Relaxed structures: amorphous Ta76Ti24

A learned potential made each cell by melting and quenching, and DFT then relaxed it at 0 K.

A cell of the glass, with its volume free (Ta76Ti24), relaxed in r2SCAN:
100
Lattice="12.2324 0 0 0 12.2324 0 0 0 12.2324" pbc="T T T"
Ta 7.577 12.062 0.007
Ta 0.404 10.292 0.34
Ta 10.673 5.359 0.452
Ti 2.174 4.264 0.627
Ta 8.087 6.581 0.57
Ta 0.732 7.304 0.787
Ti 6.883 2.484 0.863
Ta 5.358 10.409 0.979
Ta 11.717 0.659 1.105
Ta 5.558 7.686 1.34
Ta 2.901 9.093 1.396
Ta 5.506 4.946 1.514
Ti 2.867 12.196 1.611
Ta 4.121 2.412 1.881
Ta 8.095 9.504 1.87
Ti 10.378 7.738 2.127
Ta 10.832 3.214 2.184
Ti 8.445 4.374 2.216
Ta 1.256 2.505 2.283
Ti 8.907 0.951 2.405
Ta 6.04 0.386 2.521
Ti 3.115 6.403 2.454
Ti 10.618 10.665 2.679
Ta 0.426 5.437 2.809
Ta 1.078 11.145 2.966
Ta 7.593 7.035 3.322
Ti 0.673 8.4 3.296
Ta 6.346 3.122 3.594
Ta 11.421 1.035 3.821
Ta 3.977 11.104 3.77
Ta 4.565 8.521 3.888
Ta 3.196 3.865 4.1
Ta 10.144 5.644 4.108
Ta 6.9 10.406 4.177
Ta 1.872 1.143 4.533
Ti 9.468 8.801 4.526
Ta 5.197 5.825 4.583
Ta 9.425 2.773 4.684
Ta 2.179 6.51 4.919
Ta 4.471 1.237 4.953
Ta 0.32 3.908 5.051
Ta 9.456 11.823 5.11
Ti 7.026 0.836 5.176
Ta 12.028 10.733 5.271
Ta 7.823 4.941 5.403
Ta 2.341 9.373 5.432
Ti 11.748 7.273 5.782
Ta 6.777 8.112 5.764
Ta 5.628 3.346 6.273
Ti 4.982 10.565 6.386
Ta 11.771 1.797 6.467
Ta 4.181 7.71 6.678
Ta 2.722 2.48 6.949
Ta 10.25 4.464 6.899
Ta 3.371 5.004 6.899
Ta 2.101 11.939 6.87
Ta 8.936 6.984 6.987
Ta 10.242 9.451 7.009
Ta 7.714 10.695 6.967
Ta 8.69 1.461 7.134
Ti 6.172 5.919 7.597
Ta 5.894 0.807 7.725
Ti 0.7 9.432 7.668
Ta 1.6 6.97 7.766
Ta 11.223 11.896 7.895
Ta 0.403 4.36 8.156
Ti 7.907 3.894 8.387
Ta 6.155 8.494 8.643
Ta 3.43 9.735 8.581
Ti 11.16 7.181 8.663
Ta 0.927 1.686 8.933
Ta 5.129 3.712 8.903
Ti 10.296 2.357 9.072
Ta 8.784 9.211 9.23
Ti 3.72 0.938 9.326
Ta 3.772 6.622 9.262
Ta 1.359 11.318 9.601
Ta 8.832 12.005 9.58
Ti 8.379 6.637 9.849
Ta 2.448 3.897 9.872
Ti 10.282 4.875 9.924
Ta 11.289 9.879 9.895
Ta 5.917 11.06 9.936
Ti 6.939 1.759 10.162
Ti 1.616 8.553 10.533
Ta 0.616 5.98 10.561
Ta 11.443 0.441 10.721
Ta 5.925 6.244 10.868
Ta 4.546 8.699 11.061
Ta 7.676 4.226 11.234
Ti 12.126 3.229 11.383
Ta 3.159 10.978 11.381
Ta 4.644 3.474 11.466
Ta 10.476 7.91 11.542
Ta 7.355 9.007 11.462
Ta 2.048 1.464 11.689
Ta 9.474 2.12 11.882
Ta 4.939 0.725 11.977
Ta 3.322 6.362 11.97
Ta 9.863 10.792 12.161

A cell of the glass, with its volume free (Ta76Ti24), relaxed in r2SCAN:
100
Lattice="12.2275 0 0 0 12.2275 0 0 0 12.2275" pbc="T T T"
Ta 7.445 8.428 0.224
Ta 3.643 4.165 0.299
Ta 6.593 3.275 0.477
Ti 5.625 0.487 0.838
Ti 10.617 6.024 0.924
Ta 2.331 1.815 0.954
Ta 4.657 9.757 1.131
Ta 7.926 5.721 1.301
Ta 12.165 8.405 1.295
Ta 8.438 0.876 1.422
Ta 9.711 3.403 1.422
Ti 11.581 1.25 1.541
Ta 2.984 6.746 1.458
Ti 10.288 10.688 1.707
Ta 0.984 11.327 1.761
Ti 0.226 4.239 2.097
Ti 7.349 10.39 2.073
Ta 5.313 5.052 2.332
Ta 6.042 7.833 2.448
Ti 3.545 11.963 2.649
Ta 9.202 8.062 2.681
Ta 2.29 9.139 2.771
Ta 4.508 2.364 2.903
Ti 7.494 3.372 3.129
Ta 2.655 4.47 3.224
Ti 1.486 1.675 3.417
Ta 6.233 0.116 3.489
Ta 9.983 5.343 3.515
Ta 0.602 6.685 3.674
Ti 10.595 2.623 3.839
Ta 3.841 7.07 3.998
Ti 11.764 9.347 4.039
Ta 11.348 12.146 4.086
Ta 7.241 6.113 4.321
Ti 9.137 10.465 4.337
Ti 4.582 9.967 4.411
Ta 8.639 1.083 4.477
Ta 1.825 11.22 4.697
Ta 0.4 3.855 4.849
Ta 7.001 8.793 5.006
Ta 4.901 4.71 5.143
Ta 6.119 2.241 5.294
Ta 9.726 7.38 5.396
Ta 1.987 8.51 5.507
Ta 4.17 0.273 5.608
Ta 3.044 2.797 5.574
Ti 8.532 4.219 5.775
Ta 0.591 1.113 6.026
Ta 2.048 5.71 6.027
Ta 6.871 11.514 6.062
Ta 4.786 7.213 6.475
Ta 10.44 2.417 6.698
Ta 0.019 10.517 6.726
Ta 9.779 11.999 6.739
Ta 11.144 5.208 6.777
Ta 8.881 9.389 7.046
Ta 12.149 7.816 7.137
Ti 3.301 10.219 7.129
Ti 7.6 6.894 7.233
Ta 7.547 1.755 7.526
Ti 1.291 3.157 7.586
Ta 6.313 4.494 7.55
Ta 5.904 9.405 7.762
Ti 4.704 2.216 7.993
Ti 2.464 0.586 8.107
Ta 3.622 4.865 8.056
Ti 2.619 7.714 8.332
Ta 8.904 4.186 8.528
Ta 11.975 0.307 8.639
Ta 10.012 7.178 8.62
Ta 7.753 11.376 8.806
Ta 4.836 11.798 8.844
Ta 0.849 5.508 8.888
Ti 9.465 1.242 9.187
Ta 5.553 6.8 9.21
Ta 10.487 10.132 9.207
Ta 11.454 3.053 9.336
Ta 1.56 10.342 9.33
Ta 7.835 8.706 9.714
Ta 0.164 7.964 10.13
Ta 2.387 3.364 10.154
Ta 5.55 4.058 10.211
Ta 4.261 9.079 10.155
Ti 10.739 5.421 10.544
Ta 7.994 5.978 10.521
Ta 7.092 1.339 10.647
Ta 3.141 6.17 10.562
Ta 1.14 0.855 10.92
Ta 4.274 1.525 10.96
Ti 9.016 3.334 11.149
Ta 6.084 10.81 11.087
Ta 10.464 0.862 11.507
Ta 11.972 10.616 11.547
Ta 8.752 10.956 11.541
Ta 10 8.218 11.559
Ta 3.116 11.312 11.763
Ta 12.178 3.326 11.895
Ta 2.131 8.774 11.935
Ta 0.924 5.954 12.104
Ti 5.441 6.487 12.059

A cell of the glass, with its volume free (Ta76Ti24), relaxed in r2SCAN:
100
Lattice="12.237 0 0 0 12.237 0 0 0 12.237" pbc="T T T"
Ta 1.478 5.635 0.19
Ta 11.304 7.702 0.219
Ta 0.403 10.539 0.386
Ta 9.779 10.205 0.526
Ta 6.186 3.777 0.592
Ta 3.062 11.328 0.659
Ti 1.986 8.501 0.947
Ta 10.967 4.967 1.006
Ti 5.604 0.029 1.125
Ti 3.921 6.251 1.412
Ti 8.443 0.524 1.529
Ti 1.276 1.052 1.559
Ta 3.566 3.1 1.593
Ti 6.713 6.889 1.735
Ta 7.239 9.821 1.699
Ta 8.366 4.246 2.043
Ta 10.745 2.377 2.179
Ta 9.423 7.442 2.181
Ta 0.988 3.799 2.474
Ta 4.571 9.589 2.511
Ta 11.197 11.896 2.565
Ti 0.319 6.515 2.657
Ta 11.835 9.093 2.853
Ta 5.605 4.548 3.162
Ta 1.673 10.814 3.216
Ta 3.886 0.182 3.283
Ta 6.234 1.903 3.377
Ta 9.305 10.341 3.468
Ta 10.522 4.804 3.706
Ta 2.428 8.061 3.655
Ta 2.956 5.269 3.987
Ta 5.096 7.187 3.991
Ta 6.693 11.519 4.02
Ta 3.218 2.602 4.176
Ta 0.399 1.353 4.262
Ta 7.984 6.069 4.273
Ta 7.353 8.699 4.337
Ti 9.479 0.789 4.537
Ti 8.191 3.415 4.667
Ti 10.377 7.992 4.969
Ta 4.155 10.112 5.019
Ta 0.435 3.875 5.256
Ta 0.636 6.622 5.41
Ta 11.494 11.137 5.406
Ta 5.287 3.628 5.805
Ta 2.194 12.064 5.816
Ta 1.277 9.298 5.885
Ti 4.887 0.599 6.055
Ti 7.385 1.404 6.243
Ta 8.529 10.573 6.19
Ta 10.045 5.334 6.265
Ti 6.121 6.308 6.35
Ti 3.693 7.614 6.3
Ti 10.078 2.64 6.662
Ta 2.663 2.646 6.776
Ti 2.612 5.263 6.797
Ta 6.225 9.082 6.921
Ta 8.711 7.629 7.033
Ta 0.264 1.264 7.229
Ta 7.484 4.24 7.333
Ta 10.967 9.289 7.637
Ta 3.645 10.285 7.702
Ta 0.011 3.997 7.949
Ta 11.799 6.661 7.942
Ta 9.962 12.05 7.874
Ta 2.114 7.99 8.271
Ta 0.853 10.9 8.256
Ta 5.324 2.324 8.427
Ti 6.559 11.801 8.386
Ta 3.02 0.526 8.515
Ta 4.69 5.639 8.678
Ta 8.258 2.031 8.876
Ta 9.515 4.639 9.037
Ta 8.394 9.759 9.043
Ta 7.364 6.791 9.154
Ti 2.099 2.907 9.461
Ti 1.901 5.513 9.498
Ta 5.37 8.842 9.545
Ta 11.111 1.871 9.59
Ta 10.012 7.589 9.874
Ta 6.796 4.12 10.119
Ti 0.533 8.103 10.337
Ti 11.089 10.503 10.272
Ta 4.632 11.641 10.438
Ta 2.506 9.967 10.474
Ta 8.919 0.065 10.607
Ta 11.561 5.129 10.573
Ta 1.254 0.394 10.781
Ti 3.2 7.256 10.924
Ta 6.421 1.48 11.018
Ta 3.978 4.327 11.175
Ta 5.812 6.426 11.384
Ti 6.959 10.858 11.382
Ti 3.53 1.653 11.578
Ta 9.267 2.901 11.651
Ta 7.946 8.331 11.662
Ta 8.649 5.72 11.775
Ta 0.478 2.939 11.904
Ta 11.031 0.607 12.227
Ta 4.926 9.094 12.215

A cell of the glass, with its volume free (Ta76Ti24), relaxed in r2SCAN:
100
Lattice="12.2142 0 0 0 12.2142 0 0 0 12.2142" pbc="T T T"
Ti 5.955 2.332 0.21
Ta 7.985 4.276 0.217
Ti 5.224 5.061 0.247
Ta 7.32 11.746 0.254
Ti 1.848 8.498 0.603
Ta 12.202 6.288 0.655
Ta 4.765 0.216 1.08
Ta 11.628 1.141 1.257
Ta 4.779 9.494 1.313
Ta 3.186 3.819 1.358
Ta 8.516 1.588 1.457
Ta 6.84 6.94 1.465
Ti 9.752 10.965 1.686
Ta 3.492 6.729 1.871
Ti 2.236 11.376 1.863
Ti 0.509 3.718 2.02
Ti 9.472 8.215 2.009
Ti 12.007 8.758 2.295
Ta 9.946 5.639 2.478
Ti 7.281 9.606 2.508
Ta 7.307 4.222 2.799
Ta 2.629 1.556 2.902
Ta 10.047 3.015 2.99
Ta 5.24 2.312 3.19
Ta 0.864 6.55 3.288
Ti 2.58 9.168 3.28
Ta 12.113 11.14 3.265
Ta 7.283 12.035 3.445
Ta 5.099 5.405 3.542
Ta 4.576 11.261 3.704
Ti 9.965 0.463 3.826
Ta 5.205 8.316 3.751
Ta 7.774 7.216 4.089
Ta 2.38 4.182 4.194
Ta 0.314 1.665 4.329
Ta 9.54 9.832 4.36
Ti 7.839 2.187 4.641
Ta 11.562 4.461 4.595
Ta 3.176 6.902 4.918
Ta 10.638 7.152 4.942
Ta 2.028 11.599 5.029
Ta 0.788 8.811 5.196
Ta 8.672 4.762 5.29
Ta 6.785 9.877 5.497
Ti 5.692 0.682 5.645
Ta 5.857 3.88 5.661
Ta 3.174 2.008 5.76
Ti 3.922 9.572 6.011
Ta 11.356 11.377 6.003
Ti 10.44 2.268 6.107
Ta 0.921 6.09 6.15
Ta 8.401 0.019 6.231
Ta 5.507 7.065 6.306
Ta 0.836 3.399 6.672
Ta 8.481 7.439 6.714
Ta 3.54 4.659 7.018
Ta 9.43 9.839 7.158
Ta 10.58 5.244 7.359
Ta 3.601 12.108 7.429
Ta 0.638 0.734 7.466
Ta 1.477 10.096 7.486
Ta 8.206 2.747 7.662
Ta 2.721 7.525 7.763
Ta 11.714 7.98 7.796
Ta 5.263 2.292 7.911
Ti 7.082 5.376 7.9
Ti 6.285 11.251 7.979
Ta 9.994 0.553 8.491
Ti 6.434 8.318 8.661
Ta 1.439 5.217 8.821
Ta 2.331 2.264 8.878
Ta 3.966 9.73 8.943
Ta 11.385 3.162 8.974
Ti 4.595 5.976 9.261
Ta 9.304 7.541 9.325
Ta 11.498 10.561 9.251
Ta 8.471 10.306 9.567
Ti 7.24 0.729 9.675
Ta 1.903 11.682 9.698
Ta 9.087 4.725 9.799
Ta 6.487 3.565 10.03
Ta 1.396 8.622 10.108
Ta 4.531 0.609 10.181
Ti 11.6 6.078 10.173
Ta 12.047 1.109 10.515
Ta 3.757 3.505 10.68
Ta 6.949 6.426 10.692
Ta 9.091 2.096 10.808
Ta 5.876 10.331 10.759
Ta 1.029 3.689 11.302
Ti 4.47 7.868 11.305
Ta 2.44 6.022 11.435
Ti 10.948 8.778 11.439
Ta 9.916 11.706 11.405
Ta 3.225 10.575 11.664
Ta 7.958 8.957 11.902
Ta 9.497 6.573 11.979
Ti 2.282 1.23 12.076
Ta 0.318 10.928 12.116
Ta 10.694 3.834 12.193

A cell of the glass, with its volume free (Ta76Ti24), relaxed in r2SCAN:
100
Lattice="12.2273 0 0 0 12.2273 0 0 0 12.2273" pbc="T T T"
Ta 9.959 6.125 0.074
Ta 2.012 0.172 0.338
Ta 1.823 3.228 0.367
Ti 8.296 11.482 0.399
Ta 11.439 11.347 0.631
Ta 7.089 5.541 0.737
Ta 4.219 4.684 0.822
Ta 3.796 10.163 0.833
Ta 0.777 5.892 0.868
Ti 2.579 7.757 1.236
Ta 5.214 7.5 1.293
Ta 6.737 2.585 1.445
Ta 11.45 3.715 1.394
Ti 5.28 0.094 1.555
Ta 11.563 8.179 1.619
Ti 9.747 1.47 1.665
Ta 6.763 9.709 1.824
Ta 8.965 4.341 2.184
Ta 1.334 10.144 2.196
Ta 3.562 2.437 2.322
Ta 8.642 7.524 2.398
Ta 0.434 1.178 2.625
Ti 9.922 10.252 2.562
Ta 7.714 12.225 2.904
Ti 1.438 4.152 3.063
Ti 11.116 5.831 3.172
Ta 2.984 12.166 3.238
Ti 6.263 4.695 3.338
Ti 3.651 6.097 3.275
Ti 3.663 8.945 3.49
Ta 1.245 7.409 3.67
Ti 6.21 7.607 3.894
Ta 5.587 1.651 3.957
Ta 8.296 2.494 4.086
Ta 5.418 10.994 4.055
Ta 10.127 0.373 4.343
Ta 11.256 3.172 4.331
Ti 0.009 10.578 4.342
Ta 8.066 9.792 4.434
Ti 10.723 8.044 4.456
Ta 8.743 5.222 4.773
Ti 4.157 3.907 4.893
Ta 2.122 2.163 5.029
Ti 2.601 10.86 5.459
Ta 1.595 5.191 5.57
Ta 7.524 0.183 5.748
Ta 3.58 7.263 5.754
Ta 12.144 0.802 6.003
Ta 5.972 5.916 5.981
Ti 10.407 10.21 5.987
Ta 8.374 7.699 6.1
Ta 5.738 9.221 6.142
Ta 11.117 5.506 6.167
Ta 4.696 0.733 6.314
Ti 1.04 8.198 6.275
Ta 6.613 3.064 6.389
Ta 9.665 2.737 6.652
Ta 0.353 3.294 7.345
Ti 3.203 3.557 7.412
Ta 8.322 5.442 7.48
Ti 8.175 10.009 7.525
Ta 0.548 10.678 7.462
Ta 2.346 0.662 7.578
Ti 10.976 7.768 7.692
Ta 3.36 9.552 7.656
Ta 10.005 12.154 7.755
Ta 5.453 11.074 8.344
Ta 7.384 0.629 8.416
Ta 0.958 5.809 8.359
Ti 3.617 6.761 8.44
Ta 5.63 4.747 8.465
Ti 6.343 7.847 8.536
Ta 4.864 1.866 9.02
Ta 8.061 3.064 9.035
Ta 10.391 4.948 9.063
Ta 1.351 8.64 9.137
Ti 11.009 2.11 9.192
Ta 9.074 7.801 9.446
Ta 10.785 9.917 9.514
Ta 1.807 1.982 9.951
Ta 2.971 11.441 9.955
Ta 3.292 4.235 10.149
Ta 7.818 10.373 10.127
Ta 0.28 11.875 10.084
Ta 7.83 5.622 10.258
Ta 4.16 8.889 10.47
Ta 9.703 0.259 10.642
Ta 11.729 7.295 10.596
Ta 0.044 4.354 10.799
Ta 5.123 6.326 10.854
Ti 2.297 6.67 10.928
Ta 6.082 3.68 11.042
Ta 7.114 1.215 11.235
Ta 5.477 11.289 11.175
Ta 9.186 3.341 11.649
Ta 7.216 8.127 11.667
Ta 1.122 9.553 11.701
Ta 4.2 1.806 11.787
Ta 11.799 1.68 11.905
Ta 9.719 9.142 12.122

A cell of the glass, with its volume free (Ta76Ti24), relaxed in r2SCAN:
100
Lattice="12.2154 0 0 0 12.2154 0 0 0 12.2154" pbc="T T T"
Ti 9.379 1.278 0.006
Ta 10.758 10.644 0.012
Ta 4.289 11.937 0.155
Ti 9.952 4.112 0.272
Ti 8.5 6.243 0.293
Ti 2.676 4.17 0.61
Ta 0.177 5.855 0.71
Ta 0.972 8.427 0.676
Ta 1.53 11.068 0.982
Ti 7.484 3.62 1.07
Ta 11.997 3.006 1.168
Ta 3.755 9.31 1.205
Ta 6.017 7.542 1.338
Ti 5.181 4.974 1.611
Ta 4.547 2.233 1.69
Ta 6.311 10.345 1.731
Ta 11.463 0.444 1.931
Ta 1.904 1.521 1.875
Ta 10.099 7.824 1.867
Ta 6.907 0.817 2.048
Ta 9.079 11.095 2.118
Ta 3.01 6.692 2.255
Ta 11.693 9.898 2.732
Ta 9.325 2.215 2.767
Ta 10.75 4.861 2.918
Ta 3.729 11.686 2.9
Ta 8.053 5.522 3.069
Ta 1.413 4.376 3.174
Ta 0.183 7.123 3.348
Ti 7.793 8.509 3.318
Ta 2.185 9.235 3.476
Ti 6.532 3.204 3.6
Ta 5.013 9.228 3.882
Ti 3.97 4.109 3.981
Ta 5.479 6.377 4.021
Ta 0.978 11.736 4.044
Ta 12.13 2.341 4.208
Ta 7.663 11.156 4.409
Ta 2.847 1.654 4.605
Ta 10.466 0.216 4.728
Ta 5.383 0.56 4.656
Ta 2.485 6.408 4.838
Ta 9.83 6.886 4.885
Ta 10.085 9.657 4.879
Ta 9.637 3.824 5.196
Ta 7.96 1.624 5.325
Ti 11.997 5.362 5.551
Ta 0.531 8.597 5.674
Ti 7.153 4.751 5.831
Ta 7.101 7.442 5.782
Ta 3.07 11.017 5.896
Ti 5.124 2.981 6.27
Ta 1.954 3.641 6.301
Ta 3.886 8.313 6.311
Ta 6.2 10.126 6.357
Ta 0.985 0.726 6.581
Ta 4.45 5.607 6.757
Ta 10.926 2.196 7.041
Ti 8.993 8.86 7.13
Ta 9.046 11.796 7.141
Ta 11.654 10.628 7.209
Ta 6.307 0.55 7.305
Ta 1.787 6.465 7.415
Ta 9.332 5.629 7.472
Ti 3.571 1.283 7.6
Ti 8.313 3.017 7.771
Ti 1.774 9.208 8.083
Ta 12.202 4.606 8.209
Ta 11.364 7.692 8.191
Ti 6.215 7.925 8.218
Ti 4.347 10.159 8.368
Ti 6.524 5.286 8.512
Ta 1.094 2.147 8.943
Ta 5.653 2.734 8.998
Ti 3.068 4.352 9
Ta 7.236 10.329 9.033
Ta 3.921 7.279 9.15
Ti 11.154 0.233 9.247
Ta 2.067 11.847 9.265
Ta 8.175 0.947 9.547
Ta 8.591 7.469 9.595
Ta 9.802 10.112 9.583
Ta 5.191 12.179 9.829
Ti 10.585 2.757 9.93
Ta 10.572 5.497 10.164
Ta 1.148 6.928 10.162
Ta 0.228 9.915 10.198
Ta 8.005 3.974 10.443
Ta 2.831 9.596 10.8
Ta 3.294 1.955 10.856
Ta 0.82 3.99 10.882
Ti 6.34 6.634 10.936
Ta 5.525 9.306 11.101
Ta 4.969 4.296 11.163
Ta 10.819 7.918 11.298
Ti 0.501 0.898 11.49
Ta 6.265 1.793 11.614
Ta 7.479 11.504 11.697
Ta 3.509 6.819 11.835
Ta 8.232 8.941 12.1
